RbBa2TaO5 (Immm)

The starting structure is a guess, made by putting other elements into another crystal's structure, and relaxing or resizing it with learned potentials.

Method
VASP relaxed the cell in r2SCAN, with PBE PAW potentials (O, Rb_sv, Ba_sv_GW, Ta_pv), a 520 eV cutoff, Gaussian smearing of 0.02 eV. That geometry also served for G0W0@HSE06 (VASP).

Computing times, on virtual CPUs of a shared AMD EPYC server
Method | k-points | One run
r2SCAN (VASP) | 7×7×7 | 3.6 min on 6 CPUs
SCAN (VASP) | 7×7×7 | 7.2 min on 2 CPUs
TASK (VASP) | 7×7×7 | 5.6 min on 2 CPUs
HSE06 (VASP) | 4×4×4 | 22 min on 16 CPUs
G0W0@HSE06 (VASP) | 3×3×3 | 39 min on 16 CPUs
evGW0@r2SCAN (VASP) | 3×3×3 | 13 min on 16 CPUs
G0W0+BSE (VASP) | 6×6×6 | 40 min on 16 CPUs
One run is the wall time to compute the 9-atom cell from scratch, at fixed geometry with those k-points, plus any analysis of its bands, orbitals and charges, which differs between methods. The time of a method with +BSE in its name includes its semilocal bands and screening, but not the run whose gap it borrows.

The G0W0@HSE06 k-mesh misses a band edge, which was reached by a step of 0.15 eV along the r2SCAN bands. For the thermal conductivity, force constants were fitted to randomly displaced supercells, with k-meshes of their own, for the phonons' Boltzmann equation with three-phonon, four-phonon and isotope scattering. The crystal is perfect, ordered and at its 0 K volume, and conduction and scattering by electrons are left out. With r2SCAN or PBEsol, half of about 90 measured crystals came within a fifth and nine in ten within a factor of 2, not counting the softest and most anharmonic, for which no value is given. Heat that tunnels between modes is added, by Wigner's formula. Where no program gave Born charges under r2SCAN, PBEsol's were used, which in eleven tests changed a value by up to 4%. A learned potential lacks long-range dipole forces, and is typically 10 to 25% from DFT.

Structure
The crystal is orthorhombic, Immm (No. 71), with a = 4.062 Å, b = 6.530 Å, c = 12.083 Å. Its sites are O 2d (0, 1/2, 0), 8l (0, 0.209, 0.3783); Rb 2a (0, 0, 0); Ba 4j (0, 1/2, 0.2262); Ta 2c (0, 0, 1/2).

Properties
Property | r2SCAN | G0W0@HSE06
Band gap (eV) | 3.75 | 5.14
Formation energy (eV/atom) | −2.955 | n/a
Volume per atom (Å³) | 17.81 | n/a
Mean lattice thermal conductivity at 300 K (W/(m K)) | 3.70 | n/a

In r2SCAN the valence edge is mainly O p. The self-consistent evGW0@r2SCAN in the program VASP gives a band gap of 4.80 eV. The machine-learned potential PET-OMat-S disagrees on the mean lattice thermal conductivity at 300 K, giving 2.41 W/(m K). Excitons were added by the Bethe-Salpeter equation (G0W0+BSE, in VASP), on PBEsol bands moved rigidly to the gap of G0W0@HSE06. In tests, such excitons' binding energies lay up to 35% above those of published calculations. The ions are held still. In a polar crystal their screening weakens the real binding, at times severalfold if it is well under 1 eV. The equation's k-mesh and limited bands can put its refractive index 5% off, or 10% near the absorption edge. Too narrow a borrowed gap puts the excitons too low by as much, and an index too high. In G0W0+BSE, the lowest direct exciton's binding energy is 0.83 eV, the lowest bright exciton's energy is 4.67 eV and the mean refractive index at 589 nm is 2.07. The binding energy counts from the smallest direct gap, and that exciton is dark or weak.

Stability
At 0 K, r2SCAN finds no imaginary vibration at the zone centre, though the machine-learned potential PET-OMat-S finds a vibration that is very soft or unstable.